Relaxed structures from a DFT study of PCl3 adsorbed on bare Si(100), with buckled dimers (p(2×2))

They can include metastable forms and reference structures, such as a clean host or a free molecule. Learned potentials proposed many of the starting structures, and made any amorphous part.

A slab (Cl3H16PSi56), relaxed in r2SCAN+rVV10 with the first 32 atoms held:
76
Lattice="10.8715 0 0 0 10.8715 0 0 0 30" pbc="T T F"
H 0.814 0.797 5.007
H 6.227 0.815 5
H 1.92 1.904 5.007
H 7.338 1.927 5
H 3.515 3.532 5.007
H 8.969 3.509 5
H 4.622 4.638 5.007
H 10.08 4.62 5
H 6.25 6.233 5.007
H 0.791 6.251 5
H 7.356 7.339 5.007
H 1.903 7.362 5
H 3.533 8.945 5
H 8.951 8.968 5.007
H 4.644 10.056 5
H 10.057 10.074 5.007
Si 0 0 5.929
Si 5.436 0 5.929
Si 2.718 2.718 5.929
Si 8.154 2.718 5.929
Si 0 5.436 5.929
Si 5.436 5.436 5.929
Si 2.718 8.154 5.929
Si 8.154 8.154 5.929
Si 4.077 1.359 7.287
Si 9.513 1.359 7.287
Si 1.359 4.077 7.287
Si 6.795 4.077 7.287
Si 4.077 6.795 7.287
Si 9.513 6.795 7.287
Si 1.359 9.513 7.287
Si 6.795 9.513 7.287
Si 8.142 0.008 8.646
Si 5.478 2.673 8.644
Si 10.829 2.761 8.639
Si 2.71 5.449 8.646
Si 8.166 5.424 8.641
Si 0.045 8.112 8.644
Si 5.387 8.203 8.64
Si 2.728 10.862 8.647
Si 1.338 1.382 9.905
Si 4.095 4.055 9.909
Si 6.772 6.819 9.889
Si 9.536 9.495 9.909
Si 6.805 1.329 10.099
Si 9.496 4.094 10.09
Si 1.388 6.784 10.099
Si 4.055 9.534 10.104
Si 0.003 -0.001 11.232
Si 2.72 2.718 11.234
Si 5.441 5.444 11.219
Si 8.146 8.149 11.221
Si 8.162 2.699 11.485
Si 0.019 5.427 11.486
Si 2.722 8.165 11.524
Si 5.425 10.867 11.524
Si 6.658 4.058 12.722
Si 9.533 6.931 12.724
Si 9.666 1.362 12.76
Si 4.049 1.514 12.76
Si 1.353 3.922 12.762
Si 4.231 6.789 12.761
Si 6.796 9.355 12.763
Si 1.205 9.542 12.759
Si 3.415 4.728 13.478
Si 7.503 6.087 13.461
Si 8.858 10.172 13.476
Si 2.04 0.679 13.722
Si 5.006 3.174 14.173
Si 5.936 7.65 14.182
Si 10.415 8.586 14.171
Si 0.382 2.333 14.261
P 2.607 0.116 15.873
Cl 4.051 9.563 15.901
Cl 3.329 1.628 16.992
Cl 1.105 10.238 16.988

A slab (Cl3H16PSi56), relaxed in r2SCAN+rVV10 with the first 32 atoms held:
76
Lattice="10.8715 0 0 0 10.8715 0 0 0 30" pbc="T T F"
H 0.814 0.797 5.007
H 6.227 0.815 5
H 1.92 1.904 5.007
H 7.338 1.927 5
H 3.515 3.532 5.007
H 8.969 3.509 5
H 4.622 4.638 5.007
H 10.08 4.62 5
H 6.25 6.233 5.007
H 0.791 6.251 5
H 7.356 7.339 5.007
H 1.903 7.362 5
H 3.533 8.945 5
H 8.951 8.968 5.007
H 4.644 10.056 5
H 10.057 10.074 5.007
Si 0 0 5.929
Si 5.436 0 5.929
Si 2.718 2.718 5.929
Si 8.154 2.718 5.929
Si 0 5.436 5.929
Si 5.436 5.436 5.929
Si 2.718 8.154 5.929
Si 8.154 8.154 5.929
Si 4.077 1.359 7.287
Si 9.513 1.359 7.287
Si 1.359 4.077 7.287
Si 6.795 4.077 7.287
Si 4.077 6.795 7.287
Si 9.513 6.795 7.287
Si 1.359 9.513 7.287
Si 6.795 9.513 7.287
Si 8.146 0.008 8.646
Si 5.483 2.671 8.642
Si 10.824 2.766 8.642
Si 2.708 5.449 8.643
Si 8.161 5.428 8.646
Si 0.047 8.106 8.642
Si 5.39 8.199 8.644
Si 2.73 10.863 8.643
Si 1.342 1.387 9.896
Si 4.103 4.061 9.895
Si 6.772 6.82 9.908
Si 9.54 9.488 9.902
Si 6.816 1.336 10.099
Si 9.488 4.099 10.099
Si 1.379 6.773 10.101
Si 4.054 9.534 10.099
Si 0.013 0 11.22
Si 2.72 2.732 11.219
Si 5.437 5.431 11.234
Si 8.154 8.158 11.234
Si 8.158 2.711 11.506
Si 10.864 5.44 11.507
Si 2.713 8.158 11.508
Si 5.437 10.868 11.506
Si 9.672 1.347 12.741
Si 4.064 1.503 12.737
Si 1.34 3.921 12.756
Si 6.657 4.071 12.764
Si 4.223 6.8 12.758
Si 9.516 6.953 12.769
Si 6.792 9.364 12.766
Si 1.202 9.509 12.769
Si 2.014 0.697 13.499
Si 3.384 4.755 13.488
Si 7.459 6.133 13.495
Si 8.843 10.178 13.519
Si 0.433 2.268 14.219
Si 4.964 3.168 14.169
Si 5.883 7.701 14.212
Si 10.428 8.598 14.241
Cl 7.641 1.367 15.735
Cl 4.753 0.019 16.027
P 5.856 1.596 16.797
Cl 6.449 0.72 18.594

A slab (Cl3H16PSi56), relaxed in r2SCAN+rVV10 with the first 32 atoms held:
76
Lattice="10.8715 0 0 0 10.8715 0 0 0 30" pbc="T T F"
H 0.814 0.797 5.007
H 6.227 0.815 5
H 1.92 1.904 5.007
H 7.338 1.927 5
H 3.515 3.532 5.007
H 8.969 3.509 5
H 4.622 4.638 5.007
H 10.08 4.62 5
H 6.25 6.233 5.007
H 0.791 6.251 5
H 7.356 7.339 5.007
H 1.903 7.362 5
H 3.533 8.945 5
H 8.951 8.968 5.007
H 4.644 10.056 5
H 10.057 10.074 5.007
Si 0 0 5.929
Si 5.436 0 5.929
Si 2.718 2.718 5.929
Si 8.154 2.718 5.929
Si 0 5.436 5.929
Si 5.436 5.436 5.929
Si 2.718 8.154 5.929
Si 8.154 8.154 5.929
Si 4.077 1.359 7.287
Si 9.513 1.359 7.287
Si 1.359 4.077 7.287
Si 6.795 4.077 7.287
Si 4.077 6.795 7.287
Si 9.513 6.795 7.287
Si 1.359 9.513 7.287
Si 6.795 9.513 7.287
Si 8.151 0.022 8.627
Si 5.442 2.702 8.648
Si 8.174 5.412 8.649
Si 0.023 8.138 8.636
Si 5.414 8.167 8.643
Si 2.741 10.853 8.643
Si 10.845 2.753 8.651
Si 2.688 5.448 8.652
Si 1.37 1.374 9.919
Si 6.779 6.778 9.93
Si 9.524 9.524 9.92
Si 6.838 1.382 10.035
Si 4.031 4.044 9.958
Si 9.52 4.094 10.103
Si 1.351 6.802 10.07
Si 4.078 9.505 10.072
Si 0.036 0.009 11.241
Si 5.427 5.392 11.249
Si 8.2 8.111 11.233
Si 2.68 2.675 11.335
Si 5.506 10.87 11.384
Si 8.144 2.731 11.491
Si 10.862 5.484 11.498
Si 2.698 8.16 11.473
Si 9.596 1.305 12.729
Si 4.153 1.37 12.705
Si 4.063 6.672 12.725
Si 6.864 9.456 12.704
Si 1.356 4.021 12.77
Si 6.749 4.183 12.769
Si 9.439 6.894 12.801
Si 1.216 9.517 12.754
Si 6.158 7.372 13.436
Si 8.949 10.079 13.506
Si 2.421 0.35 13.811
Si 4.966 3.198 13.953
Si 3.207 4.855 13.973
Si 7.734 5.873 14.106
Si 0.146 2.529 14.15
Si 10.488 8.521 14.211
P 1.886 1.79 15.283
Cl 9.724 3.569 15.414
Cl 5.535 2.679 15.872
Cl 2.765 5.472 15.894
